Relaxed structures from a DFT study of Al(C2H5)3 adsorbed on Al/Rh-terminated RhAl(110)

They can include metastable forms and reference structures, such as a clean host or a free molecule. Learned potentials proposed many of the starting structures, and made any amorphous part.

A slab (Al33C6H15Rh32), relaxed in rev-vdW-DF2 with the first 32 atoms held:
86
Lattice="10.3569 0 0 -3.4523 9.7646 0 0 0 25" pbc="T T F"
Rh 0.863 1.221 6
Al 3.452 1.221 6
Rh 6.042 1.221 6
Al 8.631 1.221 6
Al 0 3.662 6
Rh 2.589 3.662 6
Al 5.178 3.662 6
Rh 7.768 3.662 6
Rh -0.863 6.103 6
Al 1.726 6.103 6
Rh 4.315 6.103 6
Al 6.905 6.103 6
Al -1.726 8.544 6
Rh 0.863 8.544 6
Al 3.452 8.544 6
Rh 6.042 8.544 6
Al 0 0 8.114
Rh 2.589 0 8.114
Al 5.178 0 8.114
Rh 7.768 0 8.114
Rh -0.863 2.441 8.114
Al 1.726 2.441 8.114
Rh 4.315 2.441 8.114
Al 6.905 2.441 8.114
Al -1.726 4.882 8.114
Rh 0.863 4.882 8.114
Al 3.452 4.882 8.114
Rh 6.042 4.882 8.114
Rh -2.589 7.324 8.114
Al 0 7.324 8.114
Rh 2.589 7.324 8.114
Al 5.179 7.324 8.114
Rh 0.865 1.22 10.188
Al 3.457 1.222 10.24
Rh 6.045 1.223 10.18
Rh 2.559 3.687 10.205
Al 5.181 3.667 10.24
Rh 7.775 3.659 10.183
Rh -0.825 6.076 10.208
Rh 4.304 6.111 10.185
Al 6.899 6.1 10.238
Al -1.732 8.539 10.243
Rh 0.858 8.544 10.188
Rh 6.038 8.547 10.182
Al 3.458 8.553 10.236
Al 8.627 1.216 10.251
Al 0 3.663 10.283
Al 1.725 6.097 10.283
Rh 4.32 2.449 12.232
Rh 6.04 4.885 12.249
Rh 7.752 7.309 12.234
Rh 2.582 0.001 12.26
Rh 9.483 2.425 12.256
Rh 2.567 7.326 12.286
Rh 4.305 9.748 12.26
Al 5.2 0.006 12.415
Al 1.74 2.429 12.367
Al 6.897 2.44 12.446
Al 3.48 4.891 12.413
Al 8.602 4.884 12.406
Al -0.038 7.317 12.374
Al 6.882 9.739 12.432
Rh 0.863 4.844 12.529
Al 5.167 7.318 12.473
H -0.379 9.409 14.422
Al 1.605 6.528 14.53
H -0.278 3.758 14.688
C 0.696 4.273 14.695
H 1.673 2.324 14.897
H 2.774 3.677 15.191
H -0.931 7.077 15.181
C 1.736 3.341 15.325
H 0.469 5.091 15.419
H 3.95 5.731 15.399
C 0.055 7.508 15.44
H 4.071 8.288 15.437
C -0.036 9.031 15.425
H 0.93 9.525 15.619
C 3.128 6.339 15.816
H -0.773 9.425 16.146
C 3.672 7.699 16.28
H 1.558 3.233 16.411
H 0.249 7.186 16.485
H 2.744 5.777 16.689
H 2.887 8.311 16.754
H 4.485 7.59 17.016

A slab (Al33C6H15Rh32), relaxed in rev-vdW-DF2 with the first 32 atoms held:
86
Lattice="10.3569 0 0 -3.4523 9.7646 0 0 0 25" pbc="T T F"
Rh 0.863 1.221 6
Al 3.452 1.221 6
Rh 6.042 1.221 6
Al 8.631 1.221 6
Al 0 3.662 6
Rh 2.589 3.662 6
Al 5.178 3.662 6
Rh 7.768 3.662 6
Rh -0.863 6.103 6
Al 1.726 6.103 6
Rh 4.315 6.103 6
Al 6.905 6.103 6
Al -1.726 8.544 6
Rh 0.863 8.544 6
Al 3.452 8.544 6
Rh 6.042 8.544 6
Al 0 0 8.114
Rh 2.589 0 8.114
Al 5.178 0 8.114
Rh 7.768 0 8.114
Rh -0.863 2.441 8.114
Al 1.726 2.441 8.114
Rh 4.315 2.441 8.114
Al 6.905 2.441 8.114
Al -1.726 4.882 8.114
Rh 0.863 4.882 8.114
Al 3.452 4.882 8.114
Rh 6.042 4.882 8.114
Rh -2.589 7.324 8.114
Al 0 7.324 8.114
Rh 2.589 7.324 8.114
Al 5.179 7.324 8.114
Rh 0.874 1.212 10.181
Al 3.459 1.226 10.25
Rh 6.04 1.223 10.182
Al 8.629 1.224 10.238
Al 0.001 3.66 10.242
Rh 2.589 3.66 10.183
Al 5.174 3.653 10.232
Rh 7.766 3.666 10.186
Rh -0.903 6.123 10.216
Al 1.728 6.102 10.242
Rh 4.322 6.099 10.184
Rh 0.859 8.545 10.185
Al 3.453 8.547 10.241
Rh 6.069 8.525 10.199
Al 6.908 6.111 10.284
Al -1.727 8.54 10.28
Rh 7.779 0.005 12.236
Rh -0.854 2.433 12.24
Rh 0.868 4.883 12.241
Rh 2.59 7.327 12.245
Rh 2.61 0.008 12.255
Rh 4.331 2.462 12.255
Rh 6.05 4.889 12.277
Al 5.209 0.019 12.426
Al 10.344 0.014 12.387
Al 1.736 2.454 12.432
Al -1.703 4.856 12.432
Al 0.024 7.304 12.397
Al 5.158 7.335 12.395
Al 6.913 2.451 12.471
Al 3.454 4.884 12.454
Rh -2.567 7.349 12.517
Al 6.86 5.771 14.528
C -2.606 8.069 14.647
H -3.172 9.021 14.673
H -0.699 9.121 14.796
H -1.06 4.816 15.105
H 7.863 2.742 15.187
H 4.55 6.821 15.176
H -0.599 7.41 15.269
C -1.243 8.303 15.303
H 7.125 7.513 15.387
H 4.609 5.101 15.52
C 8.303 4.854 15.588
C 5.188 6.037 15.629
C 7.891 3.446 16.038
H -1.36 8.59 16.364
H 6.89 3.431 16.499
H -1.916 5.505 16.474
H 8.597 3.019 16.77
C 5.43 6.341 17.114
H 5.954 7.301 17.258
H 6.044 5.565 17.596
H 4.486 6.407 17.679

A slab (Al33C6H15Rh32), relaxed in rev-vdW-DF2 with the first 32 atoms held:
86
Lattice="10.3569 0 0 -3.4523 9.7646 0 0 0 25" pbc="T T F"
Rh 0.863 1.221 6
Al 3.452 1.221 6
Rh 6.042 1.221 6
Al 8.631 1.221 6
Al 0 3.662 6
Rh 2.589 3.662 6
Al 5.178 3.662 6
Rh 7.768 3.662 6
Rh -0.863 6.103 6
Al 1.726 6.103 6
Rh 4.315 6.103 6
Al 6.905 6.103 6
Al -1.726 8.544 6
Rh 0.863 8.544 6
Al 3.452 8.544 6
Rh 6.042 8.544 6
Al 0 0 8.114
Rh 2.589 0 8.114
Al 5.178 0 8.114
Rh 7.768 0 8.114
Rh -0.863 2.441 8.114
Al 1.726 2.441 8.114
Rh 4.315 2.441 8.114
Al 6.905 2.441 8.114
Al -1.726 4.882 8.114
Rh 0.863 4.882 8.114
Al 3.452 4.882 8.114
Rh 6.042 4.882 8.114
Rh -2.589 7.324 8.114
Al 0 7.324 8.114
Rh 2.589 7.324 8.114
Al 5.179 7.324 8.114
Rh 0.833 1.238 10.2
Al 3.457 1.219 10.239
Rh 6.048 1.219 10.187
Rh 7.795 3.634 10.204
Rh 2.571 3.674 10.188
Al 5.177 3.663 10.241
Rh -0.851 6.092 10.193
Rh 4.313 6.105 10.182
Al 6.902 6.106 10.242
Al -1.724 8.545 10.24
Rh 0.867 8.542 10.181
Al 3.447 8.536 10.233
Rh 6.038 8.549 10.183
Al 8.637 1.227 10.284
Al -0.006 3.657 10.277
Al 1.731 6.112 10.259
Rh 2.591 0.005 12.239
Rh 4.309 2.447 12.24
Rh 6.037 4.889 12.241
Rh -2.582 7.326 12.243
Rh 7.778 0.007 12.281
Rh 0.867 4.884 12.282
Rh 2.61 7.352 12.259
Al 1.754 2.406 12.375
Al 6.879 2.455 12.422
Al 3.474 4.9 12.411
Al 8.58 4.899 12.386
Al 0.009 7.359 12.407
Al -3.438 9.75 12.407
Al 5.187 0.012 12.471
Rh -0.844 2.499 12.513
Al 5.188 7.335 12.471
H 0.89 4.729 14.379
Al 8.324 1.014 14.535
C -0.214 2.809 14.629
H 0.652 2.161 14.844
H 5.916 2.016 14.896
C 0.121 4.244 15.044
H -0.762 4.899 15.062
H 6.963 9.34 15.194
H 9.392 2.501 15.394
C 6.815 1.911 15.536
H 7.293 4.048 15.537
H 5.448 8.58 15.644
C 5.983 9.549 15.667
H 0.581 4.272 16.051
H 6.535 1.128 16.271
C 7.068 3.241 16.256
H 6.19 3.57 16.835
H 7.914 3.18 16.959
C 9.638 0.238 17.12
H -0.115 1.158 17.18
H 8.679 0.447 17.62
H 6.706 9.24 17.723

A slab (Al33C6H15Rh32), relaxed in rev-vdW-DF2 with the first 32 atoms held:
86
Lattice="10.3569 0 0 -3.4523 9.7646 0 0 0 25" pbc="T T F"
Rh 0.863 1.221 6
Al 3.452 1.221 6
Rh 6.042 1.221 6
Al 8.631 1.221 6
Al 0 3.662 6
Rh 2.589 3.662 6
Al 5.178 3.662 6
Rh 7.768 3.662 6
Rh -0.863 6.103 6
Al 1.726 6.103 6
Rh 4.315 6.103 6
Al 6.905 6.103 6
Al -1.726 8.544 6
Rh 0.863 8.544 6
Al 3.452 8.544 6
Rh 6.042 8.544 6
Al 0 0 8.114
Rh 2.589 0 8.114
Al 5.178 0 8.114
Rh 7.768 0 8.114
Rh -0.863 2.441 8.114
Al 1.726 2.441 8.114
Rh 4.315 2.441 8.114
Al 6.905 2.441 8.114
Al -1.726 4.882 8.114
Rh 0.863 4.882 8.114
Al 3.452 4.882 8.114
Rh 6.042 4.882 8.114
Rh -2.589 7.324 8.114
Al 0 7.324 8.114
Rh 2.589 7.324 8.114
Al 5.179 7.324 8.114
Rh 0.859 1.225 10.183
Al 3.452 1.22 10.243
Rh 6.041 1.22 10.183
Al 8.623 1.212 10.232
Rh 2.555 3.683 10.208
Al 5.18 3.661 10.239
Rh 7.772 3.662 10.184
Rh -0.828 6.074 10.211
Rh 4.308 6.108 10.181
Al 6.906 6.106 10.239
Al -1.726 8.546 10.24
Rh 0.866 8.539 10.182
Rh 6.04 8.545 10.183
Al 0.006 3.666 10.282
Al 1.724 6.102 10.284
Al 3.455 8.551 10.25
Rh 4.314 2.446 12.238
Rh 6.039 4.889 12.237
Rh -2.583 7.33 12.236
Rh -0.861 9.763 12.247
Rh 7.781 0.022 12.256
Rh -0.863 2.451 12.273
Rh 2.598 7.344 12.254
Al 5.184 0.019 12.438
Al 1.736 2.414 12.417
Al 3.478 4.878 12.384
Al 8.613 4.897 12.414
Al -0.017 7.341 12.398
Al 5.193 7.344 12.431
Al 0.004 0.007 12.465
Al 6.906 2.445 12.455
Rh 0.899 4.896 12.532
Al -0.272 3.488 14.541
C 1.312 5.314 14.702
H 1.311 6.415 14.71
H 7.902 5.016 14.893
H 3.483 5.381 14.936
H 2.816 3.757 15.183
H 9.722 0.46 15.341
H 1.577 1.757 15.276
C 2.617 4.827 15.339
H 0.476 5.129 15.419
H 7.759 3.377 15.488
C 8.451 4.243 15.468
C 0.67 2.187 15.741
C -0.262 1.054 16.194
H 2.611 5.005 16.43
H 1.025 2.749 16.624
H 9.205 1.441 16.717
H 0.241 0.352 16.88
C -1.662 4.755 16.895
H -1.075 5.688 16.899
H 7.752 4.973 17.423
H -1.111 4.021 17.505

A slab (Al33C6H15Rh32), relaxed in rev-vdW-DF2 with the first 32 atoms held:
86
Lattice="10.3569 0 0 -3.4523 9.7646 0 0 0 25" pbc="T T F"
Rh 0.863 1.221 6
Al 3.452 1.221 6
Rh 6.042 1.221 6
Al 8.631 1.221 6
Al 0 3.662 6
Rh 2.589 3.662 6
Al 5.178 3.662 6
Rh 7.768 3.662 6
Rh -0.863 6.103 6
Al 1.726 6.103 6
Rh 4.315 6.103 6
Al 6.905 6.103 6
Al -1.726 8.544 6
Rh 0.863 8.544 6
Al 3.452 8.544 6
Rh 6.042 8.544 6
Al 0 0 8.114
Rh 2.589 0 8.114
Al 5.178 0 8.114
Rh 7.768 0 8.114
Rh -0.863 2.441 8.114
Al 1.726 2.441 8.114
Rh 4.315 2.441 8.114
Al 6.905 2.441 8.114
Al -1.726 4.882 8.114
Rh 0.863 4.882 8.114
Al 3.452 4.882 8.114
Rh 6.042 4.882 8.114
Rh -2.589 7.324 8.114
Al 0 7.324 8.114
Rh 2.589 7.324 8.114
Al 5.179 7.324 8.114
Rh 0.861 1.221 10.183
Al 3.452 1.222 10.242
Rh 6.043 1.216 10.184
Al -0.005 3.655 10.235
Rh 2.585 3.666 10.185
Al 5.178 3.66 10.241
Rh 7.769 3.66 10.183
Rh -0.857 6.102 10.184
Rh 4.283 6.124 10.204
Al 6.907 6.101 10.233
Al -1.725 8.548 10.237
Rh 0.898 8.512 10.217
Rh 6.031 8.551 10.178
Al 8.633 1.229 10.251
Al 1.732 6.106 10.286
Al 3.448 8.544 10.282
Rh 2.591 0.006 12.238
Rh 4.317 2.44 12.249
Rh 6.043 4.885 12.231
Rh 7.763 7.331 12.228
Rh 7.774 0.021 12.255
Rh -0.848 2.463 12.257
Rh 0.868 4.894 12.283
Al 0.012 0.019 12.433
Al 5.16 0.016 12.401
Al 6.912 2.461 12.44
Al 3.465 4.858 12.407
Al -0.027 7.34 12.429
Al 5.205 7.32 12.371
Al 1.728 2.445 12.466
Al -1.718 4.887 12.45
Rh 2.631 7.337 12.531
Al 1.388 6.024 14.538
C 3.152 7.695 14.695
H 3.239 8.794 14.694
H 5.335 7.538 14.832
H -1.894 5.829 14.987
H -0.492 7.928 15.001
H 4.509 6.014 15.188
C 4.43 7.106 15.296
H 3.115 4.235 15.358
H 2.331 7.574 15.441
C -0.113 7.01 15.489
H 1.453 3.753 15.614
C 2.145 4.608 15.735
C -1.288 6.103 15.871
H -0.954 5.16 16.334
H 4.5 7.341 16.374
H 0.379 7.372 16.414
H -1.981 6.592 16.576
C 2.248 4.987 17.219
H 2.943 5.825 17.386
H 1.272 5.292 17.628
H 2.607 4.146 17.835
